Relaxed point defects in Zr2Nb2Ba3SrO12 (R-3)

Each is one defect in a periodic cell, named by the atoms that it adds and removes. Nearby atoms may have rearranged, and its site needn't be the most stable one. Unless it was free, the lattice is the bulk crystal's, which may come from another functional.

One Zr vacancy (Ba18Nb12O72Sr6Zr11), relaxed in r2SCAN:
119
Lattice="-8.9376 -5.1601 0 0 10.3202 0 2.9792 -1.72 -19.3891" pbc="T T T"
Zr -2.979 -1.72 -19.386
Ba -5.945 -3.525 -18.339
Ba -3.058 1.753 -18.332
Ba 0.065 6.932 -18.326
O -2.734 -3.346 -18.054
O -4.511 -1.119 -18.054
O 1.439 -1.026 -18.053
O -1.693 -0.695 -18.054
O -5.788 1.759 -18.052
O 0.288 1.825 -18.055
O -1.542 3.999 -18.055
O -4.587 4.426 -18.055
O 1.255 4.497 -18.056
Nb -5.958 3.441 -17.272
Nb -2.98 -1.72 -16.73
Nb 0.001 3.44 -16.734
Ba 0.06 -0.013 -15.945
Ba -5.976 0.058 -15.944
Ba -3.021 5.116 -15.947
O -6.119 -5.373 -15.656
O -4.569 2.825 -15.654
O 1.755 7.703 -15.653
O -0.203 5.078 -15.551
O -4.251 -2.767 -15.545
O -1.438 -2.301 -15.547
O -3.25 -0.094 -15.547
O -1.315 2.448 -15.548
O 1.521 2.8 -15.548
Nb -2.98 -1.718 -14.25
Nb -5.956 3.438 -14.346
Nb 0.002 3.443 -14.251
Ba -5.951 -3.462 -13.532
Ba -2.997 1.726 -13.531
Ba 0.014 6.899 -13.532
O 1.452 -1.029 -13.264
O -5.787 1.776 -13.254
O -4.597 4.418 -13.26
O -2.763 -3.398 -13.162
O -4.547 -1.067 -13.169
O -1.629 -0.686 -13.177
O 0.222 1.765 -13.171
O -1.56 4.095 -13.169
O 1.344 4.476 -13.172
Zr -5.966 -0.009 -12.003
Zr -0.002 0.01 -12.013
Zr -2.969 5.158 -12.005
O -4.306 -4.044 -10.851
Sr -2.98 -1.727 -10.858
O -0.324 -1.709 -10.864
O -6.315 -1.681 -10.82
O 1.647 0.527 -10.841
O -4.318 0.559 -10.845
O -1.283 1.136 -10.825
O -7.236 1.168 -10.835
Sr -5.953 3.443 -10.827
Sr -0.006 3.442 -10.846
O -3.331 3.461 -10.843
O -1.36 5.711 -10.811
Zr -5.967 -3.447 -9.694
Zr -2.979 1.72 -9.695
Zr 0.008 6.887 -9.695
O -4.599 -2.271 -8.578
Sr -0.006 -0.002 -8.563
O -4.675 2.304 -8.564
O 1.277 2.272 -8.554
O 0.357 5.121 -8.569
Sr -5.952 -0.002 -8.543
O -2.627 -0.021 -8.546
O -7.605 2.913 -8.548
O -1.641 2.881 -8.544
O -5.635 5.149 -8.525
Sr -2.978 5.167 -8.531
O -1.652 7.484 -8.538
Zr -2.99 -1.718 -7.384
Zr -5.956 3.43 -7.376
Zr 0.008 3.449 -7.386
O -7.303 -1.036 -6.217
O -4.399 -0.655 -6.22
O -6.18 1.675 -6.218
O -4.329 4.126 -6.213
O -1.411 4.507 -6.22
O -3.195 6.839 -6.227
O -1.362 -0.978 -6.13
O -0.171 1.665 -6.135
O -7.411 4.469 -6.125
Ba -5.972 -3.459 -5.857
Ba -2.961 1.714 -5.858
Ba -0.007 6.902 -5.857
Nb -5.961 -0.003 -5.138
Nb -2.978 5.158 -5.139
Nb -0.003 0.002 -5.043
O -5.755 -1.638 -3.838
O -7.479 0.64 -3.841
O -4.644 0.992 -3.841
O -2.708 3.534 -3.842
O -4.52 5.741 -3.842
O -1.707 6.207 -3.844
O -7.713 -4.263 -3.736
O -1.39 0.615 -3.735
O 0.161 8.813 -3.733
Ba -2.938 -1.676 -3.442
Ba 0.018 3.382 -3.445
Ba -6.019 3.453 -3.444
Nb -5.959 0 -2.655
Nb -2.978 5.16 -2.659
Nb 0 -0.001 -2.117
O -7.214 -1.057 -1.333
O -1.372 -0.986 -1.335
O -4.416 -0.559 -1.334
O -6.247 1.615 -1.334
O -0.17 1.681 -1.337
O -4.265 4.135 -1.335
O -7.397 4.467 -1.336
O -1.448 4.559 -1.335
O -3.224 6.786 -1.335
Ba -6.023 -3.492 -1.063
Ba -2.9 1.688 -1.057
Ba -0.013 6.965 -1.05
Zr -2.98 5.16 -0.003
